Relaxed structures: Fm-3m ZrN(100) on Pm-3m ZrIr3(100)

8 cells of ZrN(100) on 5 of ZrIr3(100), with [010] along [012]; the film is strained by −3.8% and −3.8% in the plane and +1.3% along its normal. The learned potential PET-MAD placed the film on the substrate, for up to three pairs of terminations. DFT then relaxed up to 6 Å on each side of the interface, with the rest of the substrate held and the rest of the film rigid, and the same atoms of each slab alone.

The interface (45 Ir, 48 N and 63 Zr atoms), relaxed in r2SCAN+rVV10:
156
Lattice="3.9427 7.8855 0 -7.8855 3.9427 0 0 0 38.4" pbc="T T F"
Zr -7.881 3.942 7.108
Zr -3.939 3.942 7.108
Zr 0.004 3.942 7.108
Zr -3.939 7.885 7.108
Zr 0.004 7.885 7.108
Ir -1.968 1.968 7.158
Ir -5.911 5.911 7.158
Ir -1.968 5.911 7.158
Ir 1.975 5.911 7.158
Ir -1.968 9.854 7.158
Ir -3.939 1.969 9.05
Ir 0.003 1.969 9.05
Ir -5.912 3.942 9.05
Ir -1.969 3.942 9.05
Ir -3.939 5.912 9.05
Ir 0.003 5.912 9.05
Ir -5.912 7.885 9.05
Ir -1.969 7.885 9.05
Ir 1.973 7.885 9.05
Ir -3.939 9.854 9.05
Ir -1.972 1.971 11.024
Ir -5.915 5.913 11.024
Ir -1.972 5.913 11.024
Ir 1.971 5.913 11.024
Ir -1.972 9.856 11.024
Zr -0.002 0.001 11.067
Zr -3.945 3.943 11.067
Zr -0.002 3.943 11.067
Zr -3.945 7.886 11.067
Zr -0.002 7.886 11.067
Ir -3.943 1.971 12.997
Ir -0.009 1.978 13.011
Ir -1.965 3.942 13.014
Ir 1.971 3.942 12.997
Ir -5.907 3.951 13.011
Ir -3.943 5.907 13.014
Ir 0 5.921 13.014
Ir -1.979 7.885 13.014
Ir 1.963 7.877 13.012
Ir -3.935 9.849 13.012
Zr 0 0 14.901
Ir -2.021 1.962 15.037
Zr -3.935 3.892 14.952
Zr 0.05 3.95 14.951
Ir -1.972 5.914 14.995
Ir 1.979 5.864 15.037
Ir -5.923 5.963 15.037
Zr -3.992 7.877 14.952
Zr -0.009 7.934 14.951
Ir -1.922 9.864 15.037
Ir -0.053 1.926 16.858
Ir -5.958 3.995 16.856
Ir -1.875 3.969 16.866
Ir -3.916 5.816 16.867
Ir -0.027 6.008 16.866
Ir 2.016 7.831 16.857
Ir -2.067 7.858 16.868
Ir -3.889 9.9 16.855
Ir -5.911 7.886 17.222
Ir 0.001 9.854 17.223
Zr -1.914 1.016 19.243
Zr -2.993 3.988 19.194
Zr -0.043 4.871 19.19
Zr -6.849 5.859 19.24
Zr 2.93 5.95 19.243
Zr -3.876 6.939 19.194
Zr -0.926 7.821 19.189
Zr -2.005 10.794 19.24
N -5.903 7.876 19.582
N 0.012 9.847 19.582
N -0.979 2.945 19.756
N -4.92 4.924 19.755
N -1.96 5.905 19.782
N 1 6.884 19.755
N -2.94 8.865 19.755
N -3.932 11.819 19.768
Zr -0.976 2.949 21.886
N -2.951 3.928 21.901
Zr -4.915 4.922 21.886
N 0.018 4.913 21.901
N -6.886 5.911 21.894
Zr -1.959 5.905 21.893
N -3.936 6.896 21.901
Zr 0.997 6.888 21.886
Zr -5.902 7.876 21.859
N -0.968 7.882 21.901
Zr -2.942 8.861 21.885
N 1.977 8.864 21.894
N -4.918 9.841 21.894
Zr 0.012 9.847 21.859
N -1.953 10.831 21.894
Zr -3.931 11.819 21.904
N -0.974 2.947 24.284
Zr -2.945 3.933 24.284
N -4.916 4.919 24.284
Zr 0.012 4.919 24.284
Zr -6.888 5.904 24.284
N -1.959 5.904 24.284
Zr -3.931 6.89 24.284
N 0.998 6.89 24.284
N -5.902 7.876 24.284
Zr -0.974 7.876 24.284
N -2.945 8.861 24.284
Zr 1.983 8.861 24.284
Zr -4.916 9.847 24.284
N 0.012 9.847 24.284
Zr -1.959 10.833 24.284
N -3.931 11.819 24.284
Zr -0.974 2.947 26.603
N -2.945 3.933 26.603
Zr -4.916 4.919 26.603
N 0.012 4.919 26.603
N -6.888 5.904 26.603
Zr -1.959 5.904 26.603
N -3.931 6.89 26.603
Zr 0.998 6.89 26.603
Zr -5.902 7.876 26.603
N -0.974 7.876 26.603
Zr -2.945 8.861 26.603
N 1.983 8.861 26.603
N -4.916 9.847 26.603
Zr 0.012 9.847 26.603
N -1.959 10.833 26.603
Zr -3.931 11.819 26.603
N -0.974 2.946 28.94
Zr -2.947 3.932 28.902
N -4.917 4.918 28.94
Zr 0.01 4.917 28.902
Zr -6.89 5.903 28.902
N -1.96 5.903 28.94
Zr -3.933 6.889 28.902
N 0.997 6.889 28.94
N -5.902 7.875 28.94
Zr -0.976 7.874 28.902
N -2.945 8.86 28.94
Zr 1.982 8.86 28.902
Zr -4.918 9.846 28.902
N 0.012 9.846 28.94
Zr -1.961 10.831 28.902
N -3.931 11.817 28.94
Zr -0.974 2.948 31.123
Zr -4.916 4.919 31.123
Zr -1.959 5.905 31.123
Zr 0.998 6.891 31.123
Zr -5.902 7.876 31.123
Zr -2.945 8.862 31.123
Zr 0.012 9.848 31.123
Zr -3.931 11.819 31.123
N -2.944 3.935 31.361
N 0.013 4.92 31.361
N -6.886 5.906 31.361
N -3.929 6.892 31.361
N -0.972 7.877 31.361
N 1.985 8.863 31.361
N -4.915 9.849 31.361
N -1.958 10.834 31.361

The strained slab of Fm-3m ZrN(100) alone (48 N and 48 Zr atoms), relaxed in r2SCAN+rVV10:
96
Lattice="3.9427 7.8855 0 -7.8855 3.9427 0 0 0 25.6" pbc="T T F"
N -0.963 2.942 6.894
N -4.906 4.913 6.894
N -1.949 5.899 6.894
N 1.008 6.884 6.894
N -5.892 7.87 6.894
N -2.935 8.856 6.894
N 0.022 9.841 6.894
N -3.92 11.813 6.894
Zr -2.935 3.927 7.048
Zr 0.022 4.913 7.048
Zr -6.878 5.899 7.048
Zr -3.92 6.884 7.048
Zr -0.963 7.87 7.048
Zr 1.994 8.856 7.048
Zr -4.906 9.841 7.048
Zr -1.949 10.827 7.048
Zr -0.964 2.941 9.291
N -2.936 3.926 9.318
Zr -4.907 4.912 9.291
N 0.021 4.912 9.318
N -6.878 5.898 9.318
Zr -1.95 5.898 9.291
N -3.921 6.883 9.318
Zr 1.007 6.883 9.291
Zr -5.893 7.869 9.291
N -0.964 7.869 9.318
Zr -2.936 8.855 9.291
N 1.993 8.855 9.318
N -4.907 9.841 9.318
Zr 0.021 9.841 9.291
N -1.95 10.826 9.318
Zr -3.921 11.812 9.291
N -0.964 2.94 11.64
Zr -2.936 3.926 11.64
N -4.907 4.912 11.64
Zr 0.021 4.912 11.64
Zr -6.879 5.897 11.64
N -1.95 5.897 11.64
Zr -3.922 6.883 11.64
N 1.007 6.883 11.64
N -5.893 7.869 11.64
Zr -0.964 7.869 11.64
N -2.936 8.854 11.64
Zr 1.993 8.854 11.64
Zr -4.907 9.84 11.64
N 0.021 9.84 11.64
Zr -1.95 10.826 11.64
N -3.922 11.812 11.64
Zr -0.964 2.94 13.959
N -2.936 3.926 13.959
Zr -4.907 4.912 13.959
N 0.021 4.912 13.959
N -6.879 5.897 13.959
Zr -1.95 5.897 13.959
N -3.922 6.883 13.959
Zr 1.007 6.883 13.959
Zr -5.893 7.869 13.959
N -0.964 7.869 13.959
Zr -2.936 8.854 13.959
N 1.993 8.854 13.959
N -4.907 9.84 13.959
Zr 0.021 9.84 13.959
N -1.95 10.826 13.959
Zr -3.922 11.812 13.959
N -0.965 2.939 16.296
Zr -2.938 3.925 16.259
N -4.907 4.911 16.296
Zr 0.019 4.91 16.259
Zr -6.88 5.896 16.259
N -1.95 5.896 16.296
Zr -3.923 6.882 16.259
N 1.007 6.882 16.296
N -5.893 7.868 16.296
Zr -0.966 7.867 16.259
N -2.936 8.853 16.296
Zr 1.991 8.853 16.259
Zr -4.909 9.839 16.259
N 0.021 9.839 16.296
Zr -1.952 10.824 16.259
N -3.922 11.81 16.296
Zr -0.964 2.941 18.479
Zr -4.907 4.912 18.479
Zr -1.95 5.898 18.479
Zr 1.007 6.884 18.479
Zr -5.893 7.869 18.479
Zr -2.936 8.855 18.479
Zr 0.021 9.841 18.479
Zr -3.922 11.812 18.479
N -2.934 3.928 18.718
N 0.022 4.913 18.718
N -6.877 5.899 18.718
N -3.92 6.885 18.718
N -0.963 7.87 18.718
N 1.994 8.856 18.718
N -4.906 9.842 18.718
N -1.949 10.827 18.718

The interface (45 Ir, 48 N and 63 Zr atoms), relaxed in r2SCAN+rVV10:
156
Lattice="3.9427 7.8855 0 -7.8855 3.9427 0 0 0 38.4" pbc="T T F"
Ir -3.94 1.973 6.993
Ir 0.003 1.973 6.993
Ir -5.91 3.937 6.993
Ir -1.967 3.937 6.993
Ir -3.939 5.916 6.993
Ir 0.003 5.916 6.993
Ir -5.91 7.88 6.993
Ir -1.967 7.88 6.993
Ir 1.976 7.88 6.993
Ir -3.94 9.859 6.993
Ir -1.97 1.97 8.835
Ir -5.913 5.913 8.835
Ir -1.97 5.913 8.835
Ir 1.973 5.913 8.835
Ir -1.97 9.856 8.835
Zr -7.883 3.945 8.875
Zr -3.94 3.945 8.875
Zr 0.003 3.945 8.875
Zr -3.94 7.887 8.875
Zr 0.003 7.887 8.875
Ir -3.941 1.971 10.835
Ir 0.002 1.971 10.835
Ir -5.913 3.941 10.836
Ir -1.97 3.941 10.836
Ir -3.941 5.914 10.835
Ir 0.002 5.914 10.835
Ir -5.913 7.884 10.836
Ir -1.97 7.884 10.836
Ir 1.973 7.884 10.836
Ir -3.941 9.856 10.835
Zr -0.001 0.002 12.797
Ir -1.966 1.972 12.786
Zr -3.944 3.94 12.797
Zr 0.004 3.944 12.797
Ir -5.913 5.913 12.773
Ir -1.973 5.912 12.786
Ir 1.974 5.91 12.786
Zr -3.94 7.882 12.797
Zr 0.001 7.885 12.78
Ir -1.971 9.859 12.786
Ir 0.019 1.989 14.797
Ir -1.97 3.941 14.781
Ir -5.932 3.959 14.796
Ir -3.96 5.894 14.797
Ir 0.012 5.933 14.781
Ir -5.894 7.866 14.797
Ir -1.95 7.874 14.781
Ir 1.952 7.895 14.781
Ir -0.01 9.835 14.781
Ir -3.942 9.855 14.781
Zr -0.048 0.068 16.648
Zr -4.012 3.893 16.648
Zr 0.072 3.992 16.649
Zr -3.893 7.813 16.65
Ir -2.012 2.025 16.711
Ir -1.929 5.859 16.709
Ir 2.026 5.954 16.71
Ir -2.025 9.815 16.71
Zr -0.001 7.885 16.768
Ir -5.914 5.913 16.895
Zr -2.905 2.007 19.235
Zr -1.05 5.879 19.234
Zr 2.002 6.842 19.234
Zr -2.012 8.93 19.235
Zr -0.023 2.842 19.501
Zr -6.79 3.927 19.502
Zr -3.933 5.045 19.5
Zr -5.051 7.902 19.498
N -0.006 7.886 19.565
N 0.897 4.897 19.749
N -2.995 6.983 19.748
N -0.961 0.904 19.751
N -4.853 2.989 19.751
N -1.978 3.943 19.844
N -3.949 9.857 19.844
N -5.921 5.915 19.883
Zr -0.006 7.886 21.86
Zr -1.005 0.959 21.973
N -2.955 1.957 21.979
Zr -4.908 2.945 21.973
N -0.011 2.944 21.958
N -6.893 3.938 21.958
Zr -1.978 3.943 21.976
N -3.945 4.942 21.958
Zr 0.952 4.941 21.972
Zr -5.92 5.915 22.026
N -1.001 5.929 21.978
Zr -2.951 6.927 21.972
N 1.95 6.892 21.978
N -4.949 7.891 21.958
N -1.963 8.88 21.978
Zr -3.949 9.857 21.976
N -0.992 0.986 24.361
Zr -2.964 1.972 24.361
N -4.935 2.957 24.361
Zr -0.007 2.957 24.361
Zr -6.906 3.943 24.361
N -1.978 3.943 24.361
Zr -3.949 4.929 24.361
N 0.979 4.929 24.361
N -5.921 5.915 24.361
Zr -0.992 5.915 24.361
N -2.964 6.9 24.361
Zr 1.965 6.9 24.361
Zr -4.935 7.886 24.361
N -0.006 7.886 24.361
Zr -1.978 8.871 24.361
N -3.949 9.857 24.361
Zr -0.992 0.986 26.68
N -2.964 1.972 26.68
Zr -4.935 2.957 26.68
N -0.007 2.957 26.68
N -6.906 3.943 26.68
Zr -1.978 3.943 26.68
N -3.949 4.929 26.68
Zr 0.979 4.929 26.68
Zr -5.921 5.915 26.68
N -0.992 5.915 26.68
Zr -2.964 6.9 26.68
N 1.965 6.9 26.68
N -4.935 7.886 26.68
Zr -0.006 7.886 26.68
N -1.978 8.871 26.68
Zr -3.949 9.857 26.68
N -0.993 0.985 29.017
Zr -2.966 1.97 28.979
N -4.935 2.956 29.017
Zr -0.008 2.956 28.979
Zr -6.908 3.942 28.979
N -1.978 3.942 29.017
Zr -3.951 4.927 28.979
N 0.979 4.928 29.017
N -5.921 5.913 29.017
Zr -0.994 5.913 28.979
N -2.964 6.899 29.017
Zr 1.963 6.899 28.979
Zr -4.937 7.884 28.979
N -0.007 7.885 29.017
Zr -1.98 8.87 28.979
N -3.95 9.856 29.017
Zr -0.992 0.987 31.199
Zr -4.935 2.958 31.199
Zr -1.978 3.944 31.199
Zr 0.979 4.929 31.199
Zr -5.921 5.915 31.199
Zr -2.964 6.901 31.199
Zr -0.007 7.886 31.199
Zr -3.949 9.858 31.199
N -2.962 1.973 31.438
N -0.005 2.959 31.438
N -6.905 3.945 31.438
N -3.948 4.93 31.438
N -0.991 5.916 31.438
N 1.966 6.902 31.438
N -4.934 7.887 31.438
N -1.977 8.873 31.438
